Relaxed point defects in Mg2GeO4 (P4122)

Each is one defect in a periodic cell, named by the atoms that it adds and removes. Nearby atoms may have rearranged, and its site needn't be the most stable one. Unless it was free, the lattice is the bulk crystal's, which may come from another functional.

One O vacancy (Ge16Mg32O63), relaxed in r2SCAN:
111
Lattice="5.9156 5.9156 -8.2394 5.9156 -5.9156 -8.2394 -5.9156 -5.9156 -8.2394" pbc="T T T"
Ge 2.952 -7.389 -20.584
O 4.32 -6.123 -20.586
O 7.516 -2.869 -20.473
Mg 4.437 -4.443 -19.575
O 2.854 -7.5 -18.681
O 2.852 -1.599 -18.684
O 6.121 -4.331 -18.563
Ge 7.381 -2.967 -18.552
Ge 1.468 -8.89 -18.49
O 6.122 -1.6 -18.541
O 2.854 -4.332 -18.386
Mg 4.448 -7.376 -17.524
Mg 4.442 -1.481 -17.51
O 1.496 -8.945 -16.608
O 1.588 -3.075 -16.634
O 7.51 -3.065 -16.647
O 1.589 -5.712 -16.466
O 4.332 -5.71 -16.486
Ge 2.959 -4.458 -16.483
Mg 5.922 -4.437 -16.486
O 4.333 -3.067 -16.324
Mg 7.405 -1.483 -15.459
Mg 1.459 -7.377 -15.447
Mg 1.459 -1.512 -15.435
O 3.062 -4.328 -14.571
O -0.22 -10.244 -14.407
Ge -1.474 -8.869 -14.416
O -0.212 -7.502 -14.42
Mg -1.485 -5.912 -14.408
Mg 4.441 -5.896 -14.416
O -0.204 -4.33 -14.41
O 5.723 -4.333 -14.407
Ge -1.47 -2.968 -14.408
Ge 4.463 -2.97 -14.422
O -0.215 -1.6 -14.42
O 5.745 -1.621 -14.42
Mg 4.504 -0.056 -14.446
Mg 10.335 -0.007 -14.417
O 3.072 -7.525 -14.283
O 3.075 -1.591 -14.278
O 8.972 -1.602 -14.257
Mg 1.468 -4.442 -13.387
Mg 1.477 1.477 -13.446
Mg 7.384 1.473 -13.376
O -1.596 -8.768 -12.511
O -1.595 -2.866 -12.5
O 4.326 -2.858 -12.518
Mg -0.007 -7.397 -12.361
Ge 2.958 -7.385 -12.37
O 1.591 -6.129 -12.386
O 4.32 -6.121 -12.354
Mg -0.004 -1.481 -12.366
Ge 2.963 -1.462 -12.375
O 1.601 -0.188 -12.409
O 4.328 -0.194 -12.388
O 7.499 -0.209 -12.371
Ge -2.959 -7.37 -12.346
O -1.592 -6.109 -12.327
Mg 5.925 -1.503 -12.345
O 7.518 -2.869 -12.178
O 1.592 -2.847 -12.218
O 7.5 3.065 -12.204
Mg -1.529 -4.436 -11.271
Mg 4.435 -4.441 -11.327
Mg 4.447 1.473 -11.347
O 2.856 -7.515 -10.469
O 2.86 -1.582 -10.471
Mg -4.424 -5.908 -10.259
Mg 1.475 -5.917 -10.307
O 0.196 -4.324 -10.327
O 6.102 -4.335 -10.309
Ge 1.457 -2.956 -10.31
O 0.211 -1.578 -10.309
O 6.111 -1.591 -10.297
Mg 1.49 0.005 -10.319
Mg 7.392 -0.01 -10.297
O 6.115 1.583 -10.316
Ge 7.374 2.954 -10.298
O 6.11 4.317 -10.289
O 2.842 -4.325 -10.15
O 2.863 1.588 -10.16
O -3.075 -4.32 -10.022
Mg 4.445 -1.483 -9.272
Mg 4.439 4.438 -9.266
O 1.579 -3.059 -8.401
Mg -0.037 -4.432 -8.272
O 4.326 0.195 -8.25
O -4.42 -5.776 -8.219
O -1.58 -5.745 -8.221
O 1.563 -5.711 -8.23
O 4.292 -5.719 -8.246
Ge 2.933 -4.453 -8.236
Mg 5.879 -4.441 -8.249
O 1.594 0.203 -8.248
Ge 2.963 1.459 -8.247
Mg 5.912 1.475 -8.241
O 4.299 -3.061 -8.08
O -1.497 -2.986 -8.056
O 4.323 2.85 -8.084
Ge -3.038 -4.502 -8.002
Mg 1.503 -1.464 -7.228
O 3.042 -4.324 -6.329
O 3.056 1.583 -6.336
O -0.236 -4.329 -6.16
Ge -1.369 -2.871 -6.222
O -0.141 -1.534 -6.154
O 3.059 -1.58 -6.016
Mg 1.48 1.478 -5.135
O -1.591 -2.865 -4.313
Mg 0.013 -1.455 -4.093
O 1.6 -0.187 -4.1
